Computed properties of Sn6As5P (Cm)

This crystal was built from SiP (C2/m; itself a constructed crystal) by replacing Si by Sn, then replacing 83.3% of the P by As in an ordered pattern.

We optimised the atoms and lattice with plane-wave r2SCAN+rVV10 in our DFT code, keeping the symmetry. We then ran the hybrid HSE06 (our DFT code) on the result. For comparison we relaxed it with rVV10 (our DFT code) and SCAN+rVV10 (VASP).

Computing times, on virtual CPUs of a shared AMD EPYC server
Method | k-points | One run
r2SCAN+rVV10 (our DFT code) | 6×6×3 | 72 s on 2 CPUs
rVV10 (our DFT code) | 6×6×3 | 92 s on 1 CPU
SCAN+rVV10 (VASP) | 6×6×3 | not given
HSE06 (our DFT code) | 4×4×2 | 90 s on 2 CPUs
One run is the wall time to compute the 12-atom cell from scratch, at fixed geometry with those k-points, plus any analysis of its bands, orbitals and charges, which differs between methods.

The formation energy's elemental references include orthorhombic P. SCAN+rVV10 is the meta-GGA SCAN with nonlocal correlation for dispersion forces. SCAN+rVV10 typically makes a semiconductor's gap 0.8 eV too narrow.

The crystal is monoclinic (Cm). Its primitive cell in POSCAR format:
Sn6As5P
1.0
-4.0508 0 0
2.0254 1.7716 -8.0187
0 -10.0135 -0.6959
Sn As P
6 5 1
Direct
0.9248 0.8497 0.9069
0.0717 0.1433 0.0965
0.7553 0.5105 0.2786
0.2432 0.4865 0.7168
0.6262 0.2525 0.4371
0.3765 0.7531 0.5659
0.9713 0.9427 0.6625
0.0304 0.0609 0.3446
0.6649 0.3297 0.0382
0.3301 0.6601 0.9602
0.3596 0.7192 0.2995
0.6459 0.2918 0.6932

At 0 K, r2SCAN+rVV10 finds no imaginary vibration at the zone centre.

Property | r2SCAN+rVV10 | HSE06 | rVV10 | SCAN+rVV10
Band gap (eV) | 0.29 | 0.55 | 0.00 | 0.16
Formation energy (eV/atom) | −0.066 | n/a | −0.036 | −0.014
Volume per atom (Å³) | 27.52 | n/a | 28.93 | 27.46
Bulk modulus (GPa) | n/a | n/a | 33 | n/a
Shear modulus (GPa) | n/a | n/a | 20 | n/a

The r2SCAN+rVV10 gap is so narrow that the bands may be crossed or inverted.